Relaxed structures from a DFT study of Ti(CH2)(CH3)Cp2 adsorbed on Si-terminated C49-TiSi2(021) (axes a < c < b)

They can include metastable forms and reference structures, such as a clean host or a free molecule. Learned potentials proposed many of the starting structures, and made any amorphous part.

A slab (C12H15Si84Ti43), relaxed in rev-vdW-DF2 with the first 70 atoms held:
154
Lattice="14.5656 0 0 -6.4782 13.0456 0 0 0 27.5" pbc="T T F"
Si 7.088 1.365 6
Si 4.082 3.228 6
Si 1.076 5.092 6
Si -1.93 6.956 6
Si 9.629 8.819 6
Si 6.623 10.683 6
Si 3.616 12.547 6
Si 0.186 0.299 6.371
Si 11.745 2.163 6.371
Si 8.739 4.027 6.371
Si 5.732 5.89 6.371
Si 2.726 7.754 6.371
Si -0.28 9.618 6.371
Si -3.286 11.481 6.371
Ti 4.557 0.638 7.026
Ti 1.551 2.502 7.026
Ti -1.455 4.365 7.026
Ti 10.104 6.229 7.026
Ti 7.098 8.092 7.026
Ti 4.091 9.956 7.026
Ti 1.085 11.82 7.026
Ti 9.312 1.595 7.299
Ti 6.306 3.459 7.299
Ti 3.3 5.322 7.299
Ti 0.293 7.186 7.299
Ti -2.713 9.05 7.299
Ti 8.846 10.913 7.299
Ti 5.84 12.777 7.299
Si 2.124 0.07 7.954
Si -0.882 1.933 7.954
Si 10.677 3.797 7.954
Si 7.671 5.661 7.954
Si 4.665 7.524 7.954
Si 1.658 9.388 7.954
Si -1.348 11.252 7.954
Si 6.78 0.868 8.325
Si 3.774 2.732 8.325
Si 0.768 4.595 8.325
Si -2.238 6.459 8.325
Si 9.321 8.323 8.325
Si 6.315 10.186 8.325
Si 3.309 12.05 8.325
Si 10.971 0.914 9.162
Si 7.964 2.778 9.162
Si 4.958 4.641 9.162
Si 1.952 6.505 9.162
Si -1.054 8.369 9.162
Si -4.061 10.232 9.162
Si 7.499 12.096 9.162
Si 1.062 1.712 9.533
Si 12.621 3.576 9.533
Si 9.615 5.44 9.533
Si 6.608 7.303 9.533
Si 3.602 9.167 9.533
Si 0.596 11.031 9.533
Si -2.41 12.894 9.533
Ti 8.439 0.187 10.188
Ti 5.433 2.051 10.188
Ti 2.427 3.915 10.188
Ti -0.579 5.778 10.188
Ti -3.586 7.642 10.188
Ti 7.974 9.506 10.188
Ti 4.967 11.369 10.188
Ti 13.194 1.145 10.46
Ti 10.188 3.008 10.46
Ti 7.182 4.872 10.46
Ti 4.176 6.736 10.46
Ti 1.169 8.599 10.46
Ti -1.837 10.463 10.46
Ti -4.843 12.326 10.46
Si 2.992 1.468 11.147
Si -0.016 3.34 11.132
Si 11.546 5.205 11.136
Si 8.544 7.069 11.139
Si 5.538 8.933 11.139
Si 2.533 10.793 11.136
Si -0.474 12.654 11.132
Si 10.632 0.369 11.519
Si 7.638 2.238 11.513
Si 4.649 4.139 11.489
Si 1.612 5.972 11.512
Si -1.391 7.823 11.518
Si -4.397 9.694 11.519
Si 7.166 11.556 11.52
Si 0.269 0.419 12.331
Si 11.814 2.279 12.321
Si 8.822 4.148 12.319
Si 5.817 6.026 12.325
Si 2.798 7.882 12.319
Si -0.206 9.731 12.32
Si -3.213 11.611 12.319
Si 4.976 1.293 12.809
Si 1.947 3.164 12.797
Si -1.054 5.03 12.8
Si 10.515 6.891 12.812
Si 7.51 8.757 12.814
Si 4.503 10.62 12.812
Si 1.502 12.476 12.799
Ti 9.35 1.657 13.341
Ti 6.363 3.523 13.324
Ti 3.332 5.399 13.319
Ti 0.331 7.249 13.34
Ti -2.67 9.108 13.325
Ti 8.889 10.981 13.346
Ti 5.877 12.842 13.331
Ti -0.514 2.543 13.597
Ti 11.055 4.406 13.604
Ti 8.051 6.266 13.607
Ti 5.039 8.134 13.607
Ti 2.036 9.998 13.603
Ti -0.965 11.852 13.593
Ti 2.513 0.69 13.673
Si 3.923 2.989 14.297
Si 0.811 4.718 14.342
Si 6.875 0.96 14.35
Si -2.17 6.563 14.366
Si 9.389 8.431 14.367
Si 6.382 10.296 14.368
Si 3.371 12.157 14.366
Si 0.087 0.191 14.643
Si 11.677 2.059 14.637
Si 8.675 3.92 14.638
Si 5.668 5.784 14.639
Si 2.658 7.653 14.636
Si -0.344 9.511 14.637
Si -3.339 11.331 14.623
H 3.685 0.878 15.653
C 3.295 1.914 15.704
H 2.196 1.941 15.854
H 3.096 4.898 16.328
H 5.897 3.647 16.696
H 6.402 1.958 16.996
H -1.205 12.73 17.059
H -3.898 12.6 17.196
C 3.034 4.517 17.345
C 5.898 2.831 17.439
H 1.031 3.52 17.365
C 4.655 0.027 17.889
Ti 3.841 2.314 17.872
C 1.941 3.795 17.895
C -3.236 13.014 17.955
H 4.968 5.18 18.237
H 6.485 3.168 18.31
C 4.02 4.662 18.345
C 5.123 0.663 19.065
C 2.83 0.58 19.159
C 2.254 3.501 19.24
H 6.162 0.86 19.311
H 1.803 0.677 19.5
C 3.549 4.017 19.515
C 3.999 1.008 19.852
H 1.619 2.966 19.94
H 4.078 3.95 20.462
H 4.023 1.497 20.822

A slab (C12H15Si84Ti43), relaxed in rev-vdW-DF2 with the first 70 atoms held:
154
Lattice="14.5656 0 0 -6.4782 13.0456 0 0 0 27.5" pbc="T T F"
Si 7.088 1.365 6
Si 4.082 3.228 6
Si 1.076 5.092 6
Si -1.93 6.956 6
Si 9.629 8.819 6
Si 6.623 10.683 6
Si 3.616 12.547 6
Si 0.186 0.299 6.371
Si 11.745 2.163 6.371
Si 8.739 4.027 6.371
Si 5.732 5.89 6.371
Si 2.726 7.754 6.371
Si -0.28 9.618 6.371
Si -3.286 11.481 6.371
Ti 4.557 0.638 7.026
Ti 1.551 2.502 7.026
Ti -1.455 4.365 7.026
Ti 10.104 6.229 7.026
Ti 7.098 8.092 7.026
Ti 4.091 9.956 7.026
Ti 1.085 11.82 7.026
Ti 9.312 1.595 7.299
Ti 6.306 3.459 7.299
Ti 3.3 5.322 7.299
Ti 0.293 7.186 7.299
Ti -2.713 9.05 7.299
Ti 8.846 10.913 7.299
Ti 5.84 12.777 7.299
Si 2.124 0.07 7.954
Si -0.882 1.933 7.954
Si 10.677 3.797 7.954
Si 7.671 5.661 7.954
Si 4.665 7.524 7.954
Si 1.658 9.388 7.954
Si -1.348 11.252 7.954
Si 6.78 0.868 8.325
Si 3.774 2.732 8.325
Si 0.768 4.595 8.325
Si -2.238 6.459 8.325
Si 9.321 8.323 8.325
Si 6.315 10.186 8.325
Si 3.309 12.05 8.325
Si 10.971 0.914 9.162
Si 7.964 2.778 9.162
Si 4.958 4.641 9.162
Si 1.952 6.505 9.162
Si -1.054 8.369 9.162
Si -4.061 10.232 9.162
Si 7.499 12.096 9.162
Si 1.062 1.712 9.533
Si 12.621 3.576 9.533
Si 9.615 5.44 9.533
Si 6.608 7.303 9.533
Si 3.602 9.167 9.533
Si 0.596 11.031 9.533
Si -2.41 12.894 9.533
Ti 8.439 0.187 10.188
Ti 5.433 2.051 10.188
Ti 2.427 3.915 10.188
Ti -0.579 5.778 10.188
Ti -3.586 7.642 10.188
Ti 7.974 9.506 10.188
Ti 4.967 11.369 10.188
Ti 13.194 1.145 10.46
Ti 10.188 3.008 10.46
Ti 7.182 4.872 10.46
Ti 4.176 6.736 10.46
Ti 1.169 8.599 10.46
Ti -1.837 10.463 10.46
Ti -4.843 12.326 10.46
Si 2.993 1.478 11.135
Si -0.009 3.342 11.14
Si 11.55 5.205 11.14
Si 8.546 7.064 11.135
Si 5.539 8.927 11.131
Si 2.526 10.787 11.145
Si -0.48 12.658 11.132
Si 10.661 0.411 11.489
Si 7.625 2.245 11.512
Si 4.62 4.096 11.519
Si 1.616 5.967 11.521
Si -1.388 7.828 11.52
Si -4.397 9.686 11.518
Si 7.173 11.556 11.512
Si 0.269 0.421 12.321
Si 11.828 2.294 12.333
Si 8.811 4.154 12.319
Si 5.805 6.004 12.32
Si 2.797 7.883 12.327
Si -0.2 9.736 12.329
Si -3.217 11.597 12.32
Si 4.955 1.304 12.793
Si 1.962 3.164 12.812
Si -1.044 5.028 12.814
Si 10.516 6.891 12.814
Si 7.519 8.743 12.792
Si 4.503 10.608 12.805
Si 1.486 12.483 12.794
Ti 9.342 1.67 13.319
Ti 6.343 3.521 13.339
Ti 3.341 5.385 13.331
Ti 0.335 7.255 13.349
Ti -2.675 9.114 13.332
Ti 8.888 10.973 13.337
Ti 5.9 12.836 13.325
Ti 2.502 0.679 13.603
Ti -0.503 2.539 13.608
Ti 11.052 4.403 13.609
Ti 8.049 6.269 13.603
Ti 5.049 8.127 13.59
Ti -0.981 11.861 13.594
Ti 2.04 10.014 13.673
Si 6.819 0.994 14.329
Si 6.415 10.285 14.319
Si 3.476 12.3 14.305
Si 3.844 2.834 14.366
Si 0.835 4.703 14.367
Si -2.17 6.566 14.369
Si 9.383 8.429 14.366
Si 0.125 0.192 14.639
Si 8.671 3.923 14.636
Si 5.669 5.787 14.638
Si 2.668 7.621 14.638
Si -0.377 9.512 14.643
Si -3.352 11.378 14.637
Si 11.677 2.043 14.65
H 3.024 10.215 15.746
C 2.743 11.291 15.707
H 1.652 11.444 15.8
H 8.971 1.156 16.366
H 4.697 9.233 16.698
H 5.93 11.623 16.854
H 0.318 12.923 17.287
C 8.837 0.771 17.374
H 1.7 9.212 17.65
C 4.725 9.876 17.575
C 5.389 11.13 17.661
H 0.505 10.534 17.815
C 7.689 0.108 17.865
Ti 3.049 11.572 17.925
C 1.445 10.124 18.214
H 10.777 1.289 18.343
C 9.794 0.83 18.414
C 4.119 9.613 18.823
C 5.21 11.627 18.969
H 3.542 8.731 19.08
C 1.446 12.813 19.22
H 1.274 9.838 19.264
H 5.603 12.563 19.354
C 9.22 0.219 19.564
C 4.402 10.703 19.684
H 0.758 12.284 19.873
H 9.693 0.119 20.537
H 4.072 10.802 20.715

A slab (C12H15Si84Ti43), relaxed in rev-vdW-DF2 with the first 70 atoms held:
154
Lattice="14.5656 0 0 -6.4782 13.0456 0 0 0 27.5" pbc="T T F"
Si 7.088 1.365 6
Si 4.082 3.228 6
Si 1.076 5.092 6
Si -1.93 6.956 6
Si 9.629 8.819 6
Si 6.623 10.683 6
Si 3.616 12.547 6
Si 0.186 0.299 6.371
Si 11.745 2.163 6.371
Si 8.739 4.027 6.371
Si 5.732 5.89 6.371
Si 2.726 7.754 6.371
Si -0.28 9.618 6.371
Si -3.286 11.481 6.371
Ti 4.557 0.638 7.026
Ti 1.551 2.502 7.026
Ti -1.455 4.365 7.026
Ti 10.104 6.229 7.026
Ti 7.098 8.092 7.026
Ti 4.091 9.956 7.026
Ti 1.085 11.82 7.026
Ti 9.312 1.595 7.299
Ti 6.306 3.459 7.299
Ti 3.3 5.322 7.299
Ti 0.293 7.186 7.299
Ti -2.713 9.05 7.299
Ti 8.846 10.913 7.299
Ti 5.84 12.777 7.299
Si 2.124 0.07 7.954
Si -0.882 1.933 7.954
Si 10.677 3.797 7.954
Si 7.671 5.661 7.954
Si 4.665 7.524 7.954
Si 1.658 9.388 7.954
Si -1.348 11.252 7.954
Si 6.78 0.868 8.325
Si 3.774 2.732 8.325
Si 0.768 4.595 8.325
Si -2.238 6.459 8.325
Si 9.321 8.323 8.325
Si 6.315 10.186 8.325
Si 3.309 12.05 8.325
Si 10.971 0.914 9.162
Si 7.964 2.778 9.162
Si 4.958 4.641 9.162
Si 1.952 6.505 9.162
Si -1.054 8.369 9.162
Si -4.061 10.232 9.162
Si 7.499 12.096 9.162
Si 1.062 1.712 9.533
Si 12.621 3.576 9.533
Si 9.615 5.44 9.533
Si 6.608 7.303 9.533
Si 3.602 9.167 9.533
Si 0.596 11.031 9.533
Si -2.41 12.894 9.533
Ti 8.439 0.187 10.188
Ti 5.433 2.051 10.188
Ti 2.427 3.915 10.188
Ti -0.579 5.778 10.188
Ti -3.586 7.642 10.188
Ti 7.974 9.506 10.188
Ti 4.967 11.369 10.188
Ti 13.194 1.145 10.46
Ti 10.188 3.008 10.46
Ti 7.182 4.872 10.46
Ti 4.176 6.736 10.46
Ti 1.169 8.599 10.46
Ti -1.837 10.463 10.46
Ti -4.843 12.326 10.46
Si 2.992 1.476 11.131
Si -0.014 3.341 11.135
Si 11.55 5.205 11.14
Si 8.544 7.069 11.14
Si 5.539 8.928 11.135
Si 2.532 10.791 11.131
Si -0.481 12.651 11.145
Si 10.644 0.373 11.512
Si 7.651 2.276 11.49
Si 4.62 4.109 11.512
Si 1.613 5.96 11.518
Si -1.391 7.829 11.52
Si -4.394 9.691 11.521
Si 7.161 11.55 11.519
Si 0.254 0.415 12.32
Si 11.826 2.284 12.32
Si 8.819 4.158 12.335
Si 5.804 6.018 12.321
Si 2.799 7.867 12.32
Si -0.21 9.741 12.327
Si -3.204 11.601 12.326
Si 4.958 1.297 12.804
Si 1.947 3.167 12.794
Si -1.046 5.028 12.814
Si 10.514 6.891 12.814
Si 7.508 8.755 12.813
Si 4.51 10.607 12.792
Si 1.499 12.473 12.794
Ti 9.365 1.653 13.322
Ti 6.331 3.536 13.327
Ti 3.334 5.386 13.337
Ti 0.334 7.247 13.33
Ti -2.671 9.116 13.348
Ti 8.883 10.977 13.331
Ti 5.879 12.837 13.339
Ti 2.492 0.68 13.59
Ti -0.506 2.542 13.603
Ti 11.053 4.402 13.609
Ti 8.045 6.268 13.609
Ti 5.042 8.133 13.603
Ti 2.041 9.987 13.592
Ti -0.959 11.87 13.67
Si 6.931 1.127 14.311
Si 3.82 2.863 14.323
Si 3.404 12.14 14.326
Si 0.835 4.697 14.366
Si -2.173 6.567 14.369
Si 9.387 8.43 14.368
Si 6.375 10.293 14.366
Si 0.12 0.196 14.637
Si 11.68 2.054 14.637
Si 5.663 5.787 14.639
Si 2.662 7.649 14.637
Si -0.333 9.48 14.641
Si -3.382 11.368 14.637
Si 8.662 3.909 14.653
C 6.325 0.01 15.695
H -1.249 12.867 15.72
H 0.438 12.123 15.766
H 9.072 0.933 16.439
H 3.617 0.887 16.693
H 5.294 2.984 16.899
H 2.281 11.428 17.22
C 8.759 0.602 17.427
H -1.689 11.191 17.539
C 4.188 1.158 17.579
C 5.062 2.273 17.691
H -0.001 10.617 17.699
C 2.125 12.306 17.844
Ti 6.417 0.309 17.925
C -0.757 11.298 18.12
C 8.414 1.446 18.508
H 8.445 2.532 18.498
C 4.187 0.472 18.813
C 5.585 2.283 19.002
H -2.863 12.626 19.047
H -0.963 10.98 19.154
C 1.695 12.313 19.194
H 6.277 3.015 19.406
C 8.063 0.615 19.61
C 5.064 1.155 19.692
H 1.478 11.436 19.798
H 7.768 0.956 20.598
H 5.281 0.874 20.72

A slab (C12H15Si84Ti43), relaxed in rev-vdW-DF2 with the first 70 atoms held:
154
Lattice="14.5656 0 0 -6.4782 13.0456 0 0 0 27.5" pbc="T T F"
Si 7.088 1.365 6
Si 4.082 3.228 6
Si 1.076 5.092 6
Si -1.93 6.956 6
Si 9.629 8.819 6
Si 6.623 10.683 6
Si 3.616 12.547 6
Si 0.186 0.299 6.371
Si 11.745 2.163 6.371
Si 8.739 4.027 6.371
Si 5.732 5.89 6.371
Si 2.726 7.754 6.371
Si -0.28 9.618 6.371
Si -3.286 11.481 6.371
Ti 4.557 0.638 7.026
Ti 1.551 2.502 7.026
Ti -1.455 4.365 7.026
Ti 10.104 6.229 7.026
Ti 7.098 8.092 7.026
Ti 4.091 9.956 7.026
Ti 1.085 11.82 7.026
Ti 9.312 1.595 7.299
Ti 6.306 3.459 7.299
Ti 3.3 5.322 7.299
Ti 0.293 7.186 7.299
Ti -2.713 9.05 7.299
Ti 8.846 10.913 7.299
Ti 5.84 12.777 7.299
Si 2.124 0.07 7.954
Si -0.882 1.933 7.954
Si 10.677 3.797 7.954
Si 7.671 5.661 7.954
Si 4.665 7.524 7.954
Si 1.658 9.388 7.954
Si -1.348 11.252 7.954
Si 6.78 0.868 8.325
Si 3.774 2.732 8.325
Si 0.768 4.595 8.325
Si -2.238 6.459 8.325
Si 9.321 8.323 8.325
Si 6.315 10.186 8.325
Si 3.309 12.05 8.325
Si 10.971 0.914 9.162
Si 7.964 2.778 9.162
Si 4.958 4.641 9.162
Si 1.952 6.505 9.162
Si -1.054 8.369 9.162
Si -4.061 10.232 9.162
Si 7.499 12.096 9.162
Si 1.062 1.712 9.533
Si 12.621 3.576 9.533
Si 9.615 5.44 9.533
Si 6.608 7.303 9.533
Si 3.602 9.167 9.533
Si 0.596 11.031 9.533
Si -2.41 12.894 9.533
Ti 8.439 0.187 10.188
Ti 5.433 2.051 10.188
Ti 2.427 3.915 10.188
Ti -0.579 5.778 10.188
Ti -3.586 7.642 10.188
Ti 7.974 9.506 10.188
Ti 4.967 11.369 10.188
Ti 13.194 1.145 10.46
Ti 10.188 3.008 10.46
Ti 7.182 4.872 10.46
Ti 4.176 6.736 10.46
Ti 1.169 8.599 10.46
Ti -1.837 10.463 10.46
Ti -4.843 12.326 10.46
Si 2.992 1.468 11.146
Si -0.017 3.34 11.132
Si 11.546 5.205 11.136
Si 8.544 7.069 11.139
Si 5.537 8.933 11.139
Si 2.533 10.793 11.136
Si -0.474 12.654 11.133
Si 10.632 0.369 11.519
Si 7.638 2.238 11.513
Si 4.649 4.139 11.489
Si 1.612 5.972 11.512
Si -1.391 7.823 11.518
Si -4.397 9.694 11.519
Si 7.165 11.556 11.52
Si 0.268 0.419 12.33
Si 11.814 2.279 12.321
Si 8.822 4.147 12.32
Si 5.817 6.026 12.326
Si 2.798 7.882 12.319
Si -0.207 9.731 12.32
Si -3.213 11.611 12.319
Si 4.976 1.292 12.809
Si 1.946 3.164 12.796
Si -1.055 5.03 12.8
Si 10.515 6.891 12.812
Si 7.51 8.757 12.814
Si 4.502 10.619 12.812
Si 1.501 12.475 12.799
Ti 9.35 1.657 13.341
Ti 6.363 3.522 13.324
Ti 3.331 5.399 13.317
Ti 0.331 7.249 13.34
Ti -2.67 9.109 13.326
Ti 8.889 10.981 13.346
Ti 5.876 12.842 13.331
Ti -0.515 2.543 13.596
Ti 11.054 4.406 13.604
Ti 8.051 6.266 13.608
Ti 5.039 8.133 13.607
Ti 2.036 9.997 13.603
Ti -0.966 11.852 13.593
Ti 2.512 0.69 13.672
Si 3.922 2.989 14.295
Si 0.81 4.718 14.342
Si 6.874 0.959 14.351
Si -2.17 6.563 14.366
Si 9.389 8.431 14.368
Si 6.382 10.295 14.368
Si 3.37 12.157 14.366
Si 0.086 0.19 14.643
Si 11.677 2.059 14.637
Si 8.675 3.92 14.638
Si 5.668 5.782 14.64
Si 2.658 7.652 14.636
Si -0.344 9.511 14.637
Si -3.34 11.332 14.623
H 3.668 0.879 15.655
C 3.285 1.919 15.701
H 2.186 1.955 15.849
H 3.068 4.877 16.305
H 5.927 3.561 16.701
H 6.382 1.864 17.033
H -1.301 12.675 17.084
H -3.997 12.633 17.181
C 3.034 4.514 17.329
H 1.018 3.548 17.432
C 5.895 2.757 17.456
Ti 3.819 2.308 17.872
C 1.949 3.82 17.928
C -3.334 13.027 17.95
C -1.919 13.04 17.904
H 5.008 5.159 18.146
H 6.477 3.09 18.331
C 4.054 4.661 18.295
C 2.735 0.61 19.146
C 5.03 0.619 19.084
H 6.071 0.786 19.344
C 2.298 3.55 19.269
H 1.707 0.743 19.47
C 3.61 4.047 19.492
C 3.907 1.002 19.855
H 1.679 3.038 20
H 4.171 3.984 20.422
H 3.933 1.495 20.822
